Relaxed point defects in BaGa2Se4 (Cccm)

Each is one defect in a periodic cell, named by the atoms that it adds and removes. Nearby atoms may have rearranged, and its site needn't be the most stable one. Unless it was free, the lattice is the bulk crystal's, which may come from another functional.

Se in place of one Ba atom (Ba7Ga16Se33, charge -3, atomic moments summing to 0.6 μB), relaxed in r2SCAN+rVV10:
56
Lattice="12.535 0 0 6.2675 -11.2878 0 6.2675 0 -11.3334" pbc="T T T"
Ga 21.912 -8.542 -11.303
Ga 12.504 -8.438 -11.303
Se 20.381 -6.608 -11.317
Ga 9.4 -2.788 -11.306
Ga 18.824 -2.829 -11.259
Se 17.308 -0.94 -11.307
Se 14.107 -2.785 -9.555
Se 10.935 -8.53 -9.492
Se 17.195 -8.475 -9.544
Se 7.888 -2.88 -9.466
Ba 18.8 -11.247 -8.475
Ba 15.717 -5.581 -8.527
Ba 9.418 -5.762 -8.441
Se 12.805 -11.285 -8.15
Se 14.195 -8.217 -7.589
Se 11.005 -2.879 -7.5
Se 17.182 -2.842 -7.504
Se 20.406 -8.538 -7.39
Se 11.343 -10.471 -6.316
Ga 12.517 -8.362 -5.876
Se 17.257 -10.227 -5.674
Ga 15.645 -8.421 -5.721
Se 17.195 -6.537 -5.653
Se 7.874 -4.7 -5.676
Ga 6.261 -2.895 -5.738
Ga 15.676 -2.81 -5.662
Se 7.847 -1.043 -5.702
Ga 18.83 -8.322 -5.627
Se 10.875 -6.659 -5.62
Se 14.145 -4.71 -5.633
Ga 12.537 -2.946 -5.634
Ga 9.425 -2.808 -5.644
Se 14.038 -1.018 -5.633
Ga 9.469 -8.935 -5.294
Se 14.037 -8.433 -3.902
Se 4.72 -2.835 -3.819
Se 10.983 -2.85 -3.785
Se 7.557 -8.286 -3.611
Ba 12.456 -11.234 -3.04
Ba 9.38 -5.66 -2.861
Ba 18.764 -11.239 -2.833
Ba 15.651 -5.654 -2.82
Se 10.966 -8.442 -1.897
Se 7.839 -2.774 -1.911
Se 17.172 -8.456 -1.829
Se 14.104 -2.808 -1.826
Se 13.994 -10.309 -0.063
Ga 9.356 -8.568 -0.07
Ga 6.28 -2.89 -0.063
Ga 9.433 -2.674 -0.075
Se 4.754 -0.994 -0.054
Se 7.77 -10.32 -0.046
Ga 12.504 -8.382 -0.03
Se 7.86 -6.63 -0.011
Se 4.69 -4.687 -0.011
Se 10.923 -4.62 -0.04
